Relaxed structures: bilayer Sb2TeSe2

The layers stand free in vacuum.

One layer alone (2 Sb, 2 Se and 1 Te atoms), relaxed in r2SCAN+rVV10:
5
Lattice="4.1082 0 0 -2.0541 3.5578 0 0 0 32.4" pbc="T T F"
Se 0 2.372 17.693
Sb 2.054 1.186 19.18
Se 0 0 21.03
Sb 0 2.372 22.862
Te 2.054 1.186 24.635
